Relaxed structures: Fm-3m Pt(111) on P63/mmc V2GaC(0001)

1 cell of Pt(111) on 1 of V2GaC(0001), with [1-10] along [11-20]; the film is strained by +4.7% and +4.7% in the plane and −5.1% along its normal. The learned potential PET-MAD placed the film on the substrate, for up to three pairs of terminations. DFT then relaxed up to 6 Å on each side of the interface, with the rest of the substrate held and the rest of the film rigid, and the same atoms of each slab alone.

The interface (2 C, 2 Ga, 6 Pt and 4 V atoms), relaxed in r2SCAN+rVV10:
14
Lattice="2.912 0 0 -1.456 2.5219 0 0 0 38.4" pbc="T T F"
Ga 0.001 1.687 7.427
V 1.456 0.843 9.511
C -0.002 0.003 10.613
V -0.001 1.684 11.715
Ga 1.456 0.843 13.802
V -0.002 1.685 15.907
C 2.906 0.006 16.994
V 1.449 0.847 18.106
Pt 0.002 1.683 20.128
Pt 1.462 0.839 22.375
Pt 2.903 0.006 24.535
Pt -0.005 1.685 26.662
Pt 1.453 0.846 28.791
Pt 0 0.008 30.952

The slab of P63/mmc V2GaC(0001) alone (2 C, 2 Ga and 4 V atoms), relaxed in r2SCAN+rVV10:
8
Lattice="2.912 0 0 -1.456 2.5219 0 0 0 24" pbc="T T F"
Ga 0.001 1.687 6.684
V 1.456 0.843 8.769
C -0.002 0.003 9.87
V -0.001 1.684 10.972
Ga 1.454 0.843 13.049
V -0.002 1.684 15.151
C 2.908 0.003 16.28
V 1.455 0.842 17.299

The strained slab of Fm-3m Pt(111) alone (6 Pt atoms), relaxed in r2SCAN+rVV10:
6
Lattice="2.912 0 0 -1.456 2.5219 0 0 0 24" pbc="T T F"
Pt 0.009 1.681 6.672
Pt 1.451 0.846 8.837
Pt 2.905 0.005 10.947
Pt -0.002 1.684 13.069
Pt 1.455 0.845 15.199
Pt 0.002 0.007 17.359
